Relaxed structures from a DFT study of Zr(cyclo[CCHCHCHCH])(N(CH3)2)3 adsorbed on Si-terminated ZrSi2(021) (axes c < a < b)

They can include metastable forms and reference structures, such as a clean host or a free molecule. Learned potentials proposed many of the starting structures, and made any amorphous part.

A slab (C11H22N3Si60Zr31), relaxed in rev-vdW-DF2 with the first 50 atoms held:
127
Lattice="12.395 0 0 -1.3933 12.3164 0 0 0 27.5" pbc="T T F"
Si 7.082 2.377 6
Si 4.324 4.841 6
Si 1.566 7.304 6
Si 11.204 9.767 6
Si 8.446 12.23 6
Si 2.045 2.289 6.352
Si 11.682 4.753 6.352
Si 8.925 7.216 6.352
Si 6.167 9.679 6.352
Si 3.409 12.143 6.352
Zr 0.223 0.25 7.045
Zr 9.861 2.713 7.045
Zr 7.103 5.177 7.045
Zr 4.345 7.64 7.045
Zr 1.588 10.103 7.045
Zr 7.454 0.019 7.301
Zr 4.696 2.482 7.301
Zr 1.939 4.946 7.301
Zr -0.819 7.409 7.301
Zr 8.818 9.872 7.301
Si 2.875 0.443 7.993
Si 0.117 2.906 7.993
Si 9.754 5.369 7.993
Si 6.997 7.833 7.993
Si 4.239 10.296 7.993
Si 10.233 0.355 8.345
Si 7.476 2.818 8.345
Si 4.718 5.282 8.345
Si 1.96 7.745 8.345
Si -0.797 10.208 8.345
Si 5.992 1.158 9.291
Si 3.235 3.621 9.291
Si 0.477 6.085 9.291
Si 10.114 8.548 9.291
Si 7.357 11.011 9.291
Si 0.956 1.07 9.642
Si 10.593 3.533 9.642
Si 7.835 5.997 9.642
Si 5.078 8.46 9.642
Si 2.32 10.923 9.642
Zr 8.771 1.494 10.335
Zr 6.014 3.957 10.335
Zr 3.256 6.421 10.335
Zr 0.499 8.884 10.335
Zr 10.136 11.347 10.335
Zr 3.607 1.263 10.591
Zr 0.849 3.726 10.591
Zr 10.487 6.189 10.591
Zr 7.729 8.653 10.591
Zr 4.971 11.116 10.591
Si 8.688 4.157 11.25
Si 3.154 9.101 11.25
Si 11.43 1.69 11.271
Si 5.931 6.639 11.257
Si 0.394 11.548 11.271
Si 3.623 4.056 11.645
Si 6.399 1.608 11.655
Si 0.878 6.54 11.655
Si 10.503 8.998 11.674
Si 7.76 11.448 11.674
Si 2.171 2.431 12.607
Si 11.814 4.889 12.589
Si 9.038 7.34 12.587
Si 6.277 9.806 12.587
Si 3.53 12.289 12.589
Si 9.478 2.255 13.007
Si 6.762 4.725 13.015
Si 3.935 7.25 13.015
Si 1.176 9.671 13.007
Si 10.818 12.111 13.011
Zr 7.623 0.207 13.633
Zr 4.881 2.669 13.643
Zr 2.104 5.15 13.643
Zr -0.651 7.598 13.632
Zr 8.969 10.041 13.688
Zr 9.414 4.96 13.829
Zr 3.871 9.912 13.829
Zr 2.51 0.041 13.861
Zr -0.241 2.499 13.861
Zr 6.671 7.468 13.91
Si 4.851 5.431 14.378
Si 10.374 0.496 14.522
Si 7.658 2.945 14.522
Si 2.066 7.94 14.523
Si -0.673 10.364 14.521
Si 5.089 0.173 14.924
Si 2.342 2.622 14.945
Si -0.4 5.077 14.924
Si 9.248 7.457 15.082
Si 6.371 10.028 15.084
C 5.585 6.249 15.985
H 7.225 4.819 16.501
H 3.978 7.713 16.509
C 6.517 5.571 16.847
C 4.807 7.095 16.852
H 8.105 0.044 16.969
N 9.485 7.481 16.975
H -0.867 8.061 16.963
N 6.369 10.265 16.978
H 9.152 5.375 17.111
H 10.389 9.417 17.058
H 4.315 9.693 17.113
H 8.189 11.384 17.062
Zr 7.218 8.079 17.159
H 10.817 5.888 17.449
C 10.567 8.391 17.406
C 7.149 11.444 17.411
H 4.633 11.406 17.451
C 9.755 6.16 17.584
C 5.026 10.383 17.586
C 6.312 5.977 18.175
C 5.238 6.934 18.177
H 10.67 8.377 18.501
H 7.124 11.542 18.506
H 8.957 10.028 18.599
H 9.529 6.197 18.664
H 5.087 10.163 18.667
H 6.861 5.609 19.038
H 4.813 7.436 19.044
N 7.595 8.498 19.202
C 8.544 9.563 19.502
H 9.398 9.182 20.099
H 8.069 10.365 20.103
H 6.411 7.167 20.38
C 7.138 7.976 20.48
H 7.991 7.59 21.076
H 6.669 8.776 21.088

A slab (C11H22N3Si60Zr31), relaxed in rev-vdW-DF2 with the first 50 atoms held:
127
Lattice="12.395 0 0 -1.3933 12.3164 0 0 0 27.5" pbc="T T F"
Si 7.082 2.377 6
Si 4.324 4.841 6
Si 1.566 7.304 6
Si 11.204 9.767 6
Si 8.446 12.23 6
Si 2.045 2.289 6.352
Si 11.682 4.753 6.352
Si 8.925 7.216 6.352
Si 6.167 9.679 6.352
Si 3.409 12.143 6.352
Zr 0.223 0.25 7.045
Zr 9.861 2.713 7.045
Zr 7.103 5.177 7.045
Zr 4.345 7.64 7.045
Zr 1.588 10.103 7.045
Zr 7.454 0.019 7.301
Zr 4.696 2.482 7.301
Zr 1.939 4.946 7.301
Zr -0.819 7.409 7.301
Zr 8.818 9.872 7.301
Si 2.875 0.443 7.993
Si 0.117 2.906 7.993
Si 9.754 5.369 7.993
Si 6.997 7.833 7.993
Si 4.239 10.296 7.993
Si 10.233 0.355 8.345
Si 7.476 2.818 8.345
Si 4.718 5.282 8.345
Si 1.96 7.745 8.345
Si -0.797 10.208 8.345
Si 5.992 1.158 9.291
Si 3.235 3.621 9.291
Si 0.477 6.085 9.291
Si 10.114 8.548 9.291
Si 7.357 11.011 9.291
Si 0.956 1.07 9.642
Si 10.593 3.533 9.642
Si 7.835 5.997 9.642
Si 5.078 8.46 9.642
Si 2.32 10.923 9.642
Zr 8.771 1.494 10.335
Zr 6.014 3.957 10.335
Zr 3.256 6.421 10.335
Zr 0.499 8.884 10.335
Zr 10.136 11.347 10.335
Zr 3.607 1.263 10.591
Zr 0.849 3.726 10.591
Zr 10.487 6.189 10.591
Zr 7.729 8.653 10.591
Zr 4.971 11.116 10.591
Si 11.444 1.692 11.259
Si 8.677 4.186 11.271
Si 5.902 6.631 11.277
Si 3.158 9.085 11.268
Si 0.394 11.547 11.271
Si 6.372 1.582 11.626
Si 3.626 4.069 11.636
Si 0.884 6.545 11.649
Si 10.53 9.012 11.666
Si 7.77 11.467 11.651
Si 2.164 2.426 12.575
Si 11.812 4.89 12.575
Si 9.081 7.376 12.639
Si 6.288 9.83 12.567
Si 3.527 12.275 12.595
Si 9.519 2.258 13.037
Si 6.774 4.772 12.998
Si 1.207 9.679 12.97
Si 10.821 12.134 13.022
Si 3.954 7.207 13.104
Zr 7.629 0.191 13.614
Zr 4.855 2.679 13.603
Zr 2.1 5.144 13.615
Zr -0.622 7.604 13.613
Zr 8.984 10.089 13.622
Zr 6.661 7.463 13.838
Zr 3.878 9.91 13.844
Zr 2.521 0.043 13.856
Zr -0.229 2.515 13.854
Zr 9.439 5.006 13.852
Si 7.551 2.889 14.322
Si 2.048 7.953 14.509
Si -0.646 10.331 14.473
Si 10.391 0.511 14.558
Si 4.862 5.409 14.673
Si 5.113 0.184 14.929
Si 2.346 2.62 14.898
Si -0.354 5.101 14.896
Si 6.451 10.026 14.891
Si 9.116 7.475 15.153
C 7.835 3.408 16.111
H 9.922 4.27 16.254
H 4.684 7.657 16.532
N 4.722 5.522 16.591
H 8.865 9.943 16.646
C 8.941 4.09 16.716
Zr 7.057 5.735 16.718
N 9.716 8.006 16.746
H 3.11 6.896 16.812
H 4.151 3.49 16.893
H 10.639 9.922 16.856
H 5.924 2.712 17.004
C 4.187 6.823 17.048
C 6.861 3.243 17.138
H 6.691 8.392 17.075
C 9.695 9.405 17.136
H 10.775 6.229 17.174
C 3.975 4.483 17.322
H 2.89 4.679 17.256
H -0.685 7.722 17.435
C 10.703 7.267 17.521
C 8.64 4.331 18.085
H 4.322 6.92 18.137
C 6.763 8.214 18.167
H 9.577 9.497 18.231
C 7.352 3.793 18.344
H 4.271 4.485 18.386
N 7.054 6.819 18.462
H 7.567 8.87 18.541
H 10.419 7.269 18.591
H 5.809 8.547 18.618
H 9.292 4.825 18.801
H 6.835 3.785 19.301
C 7.276 6.653 19.884
H 7.529 5.621 20.145
H 8.097 7.31 20.234
H 6.372 6.939 20.46

A slab (C11H22N3Si60Zr31), relaxed in rev-vdW-DF2 with the first 50 atoms held:
127
Lattice="12.395 0 0 -1.3933 12.3164 0 0 0 27.5" pbc="T T F"
Si 7.082 2.377 6
Si 4.324 4.841 6
Si 1.566 7.304 6
Si 11.204 9.767 6
Si 8.446 12.23 6
Si 2.045 2.289 6.352
Si 11.682 4.753 6.352
Si 8.925 7.216 6.352
Si 6.167 9.679 6.352
Si 3.409 12.143 6.352
Zr 0.223 0.25 7.045
Zr 9.861 2.713 7.045
Zr 7.103 5.177 7.045
Zr 4.345 7.64 7.045
Zr 1.588 10.103 7.045
Zr 7.454 0.019 7.301
Zr 4.696 2.482 7.301
Zr 1.939 4.946 7.301
Zr -0.819 7.409 7.301
Zr 8.818 9.872 7.301
Si 2.875 0.443 7.993
Si 0.117 2.906 7.993
Si 9.754 5.369 7.993
Si 6.997 7.833 7.993
Si 4.239 10.296 7.993
Si 10.233 0.355 8.345
Si 7.476 2.818 8.345
Si 4.718 5.282 8.345
Si 1.96 7.745 8.345
Si -0.797 10.208 8.345
Si 5.992 1.158 9.291
Si 3.235 3.621 9.291
Si 0.477 6.085 9.291
Si 10.114 8.548 9.291
Si 7.357 11.011 9.291
Si 0.956 1.07 9.642
Si 10.593 3.533 9.642
Si 7.835 5.997 9.642
Si 5.078 8.46 9.642
Si 2.32 10.923 9.642
Zr 8.771 1.494 10.335
Zr 6.014 3.957 10.335
Zr 3.256 6.421 10.335
Zr 0.499 8.884 10.335
Zr 10.136 11.347 10.335
Zr 3.607 1.263 10.591
Zr 0.849 3.726 10.591
Zr 10.487 6.189 10.591
Zr 7.729 8.653 10.591
Zr 4.971 11.116 10.591
Si 11.448 1.695 11.272
Si 8.686 4.159 11.276
Si 5.925 6.631 11.257
Si 3.15 9.098 11.272
Si 0.399 11.55 11.266
Si 6.377 1.571 11.626
Si 3.596 4.044 11.628
Si 7.771 11.456 11.65
Si 0.867 6.54 11.65
Si 10.53 9.012 11.661
Si 2.152 2.415 12.582
Si 11.799 4.88 12.584
Si 9.06 7.366 12.581
Si 6.291 9.814 12.585
Si 3.519 12.264 12.597
Si 3.91 7.24 13.01
Si 1.195 9.658 13.027
Si 10.85 12.127 13.002
Si 9.49 2.248 13.097
Si 6.734 4.761 13.068
Zr 7.63 0.169 13.597
Zr 4.833 2.635 13.596
Zr 2.068 5.13 13.594
Zr -0.645 7.606 13.649
Zr 8.994 10.066 13.644
Zr 2.507 0.063 13.84
Zr 9.416 4.991 13.819
Zr 6.652 7.459 13.808
Zr -0.194 2.506 13.893
Zr 3.883 9.905 13.885
Si 4.749 5.343 14.335
Si 10.447 0.473 14.537
Si 7.469 2.848 14.46
Si 2.085 7.915 14.548
Si -0.646 10.384 14.533
Si 5.091 0.204 14.931
Si -0.41 5.089 14.915
Si 9.217 7.555 14.912
Si 6.466 10.003 14.924
Si 2.403 2.608 15.075
H 8.7 4.827 16.214
C 5.003 5.69 16.165
N 7.64 2.948 16.317
H 7.194 5.715 16.54
H 7.274 0.863 16.616
H 9.708 3.393 16.577
H 8.996 1.325 16.653
C 8.722 3.859 16.751
H 2.879 5.593 16.818
C 7.976 1.644 16.939
Zr 5.096 3.344 16.933
C 6.196 5.599 16.942
H 3.368 0.596 16.992
N 2.75 2.649 16.965
C 3.926 5.538 17.095
H 1.631 0.852 17.264
H 1.535 4.393 17.262
C 2.638 1.258 17.476
H 5.439 0.426 17.613
H 0.758 2.863 17.678
C 1.718 3.41 17.707
H 8.636 4.099 17.827
H 7.931 1.744 18.035
C 5.864 5.372 18.297
C 4.448 5.332 18.394
C 5.516 0.812 18.643
H 2.804 1.249 18.565
N 5.406 2.269 18.696
H 2.017 3.53 18.763
H 6.483 0.465 19.055
H 6.573 5.261 19.115
H 4.715 0.331 19.236
H 3.867 5.185 19.302
C 5.507 2.668 20.091
H 5.391 3.747 20.224
H 6.486 2.371 20.52
H 4.73 2.164 20.701

A slab (C11H22N3Si60Zr31), relaxed in rev-vdW-DF2 with the first 50 atoms held:
127
Lattice="12.395 0 0 -1.3933 12.3164 0 0 0 27.5" pbc="T T F"
Si 7.082 2.377 6
Si 4.324 4.841 6
Si 1.566 7.304 6
Si 11.204 9.767 6
Si 8.446 12.23 6
Si 2.045 2.289 6.352
Si 11.682 4.753 6.352
Si 8.925 7.216 6.352
Si 6.167 9.679 6.352
Si 3.409 12.143 6.352
Zr 0.223 0.25 7.045
Zr 9.861 2.713 7.045
Zr 7.103 5.177 7.045
Zr 4.345 7.64 7.045
Zr 1.588 10.103 7.045
Zr 7.454 0.019 7.301
Zr 4.696 2.482 7.301
Zr 1.939 4.946 7.301
Zr -0.819 7.409 7.301
Zr 8.818 9.872 7.301
Si 2.875 0.443 7.993
Si 0.117 2.906 7.993
Si 9.754 5.369 7.993
Si 6.997 7.833 7.993
Si 4.239 10.296 7.993
Si 10.233 0.355 8.345
Si 7.476 2.818 8.345
Si 4.718 5.282 8.345
Si 1.96 7.745 8.345
Si -0.797 10.208 8.345
Si 5.992 1.158 9.291
Si 3.235 3.621 9.291
Si 0.477 6.085 9.291
Si 10.114 8.548 9.291
Si 7.357 11.011 9.291
Si 0.956 1.07 9.642
Si 10.593 3.533 9.642
Si 7.835 5.997 9.642
Si 5.078 8.46 9.642
Si 2.32 10.923 9.642
Zr 8.771 1.494 10.335
Zr 6.014 3.957 10.335
Zr 3.256 6.421 10.335
Zr 0.499 8.884 10.335
Zr 10.136 11.347 10.335
Zr 3.607 1.263 10.591
Zr 0.849 3.726 10.591
Zr 10.487 6.189 10.591
Zr 7.729 8.653 10.591
Zr 4.971 11.116 10.591
Si 11.429 1.69 11.271
Si 8.687 4.157 11.251
Si 5.93 6.638 11.261
Si 3.155 9.1 11.255
Si 0.394 11.548 11.271
Si 3.623 4.056 11.642
Si 6.4 1.605 11.655
Si 0.877 6.54 11.655
Si 10.503 8.996 11.675
Si 7.761 11.449 11.675
Si 2.173 2.433 12.606
Si 11.813 4.885 12.579
Si 9.032 7.339 12.587
Si 6.284 9.806 12.593
Si 3.526 12.284 12.579
Si 9.476 2.253 13.008
Si 6.76 4.726 13.018
Si 3.937 7.249 13.02
Si 1.175 9.672 13.007
Si 10.817 12.109 13.016
Zr 7.623 0.203 13.641
Zr 4.88 2.669 13.637
Zr 2.105 5.149 13.635
Zr -0.654 7.597 13.642
Zr 8.974 10.04 13.686
Zr 9.418 4.963 13.828
Zr 3.882 9.917 13.839
Zr 2.508 0.044 13.86
Zr -0.24 2.498 13.86
Zr 6.668 7.469 13.92
Si 4.85 5.426 14.389
Si 10.369 0.5 14.527
Si 7.658 2.947 14.523
Si 2.064 7.945 14.519
Si -0.668 10.365 14.53
Si 5.077 0.186 14.906
Si 2.345 2.626 14.943
Si -0.386 5.069 14.906
Si 9.246 7.472 15.087
Si 6.41 10.031 15.098
C 5.572 6.25 15.982
H 3.998 7.776 16.468
H 7.184 4.801 16.561
H 9.324 5.296 16.795
C 4.802 7.132 16.827
C 6.481 5.57 16.878
N 9.479 7.409 17.001
H -0.915 8.133 17.038
N 6.432 10.242 17.029
Zr 7.241 8.047 17.143
H 10.236 9.394 17.105
H 4.317 10.011 17.134
H 8.455 10.902 17.145
H 4.886 11.697 17.089
H 7.256 12.207 17.131
H 10.926 5.874 17.303
C 9.841 6.039 17.423
C 10.49 8.386 17.462
C 5.106 10.691 17.488
C 7.458 11.189 17.514
C 6.255 5.999 18.195
C 5.206 6.979 18.162
H 9.569 5.837 18.47
H 10.573 8.411 18.556
H 5.057 10.761 18.585
H 7.476 11.209 18.614
H 4.785 7.494 19.022
H 6.773 5.648 19.087
N 7.702 8.448 19.191
H 5.891 9.524 19.486
H 9.433 7.264 19.577
C 8.633 7.791 20.093
C 6.715 9.086 20.05
H 8.111 7.055 20.743
H 7.176 9.887 20.663
H 6.274 8.357 20.765
H 9.104 8.529 20.775
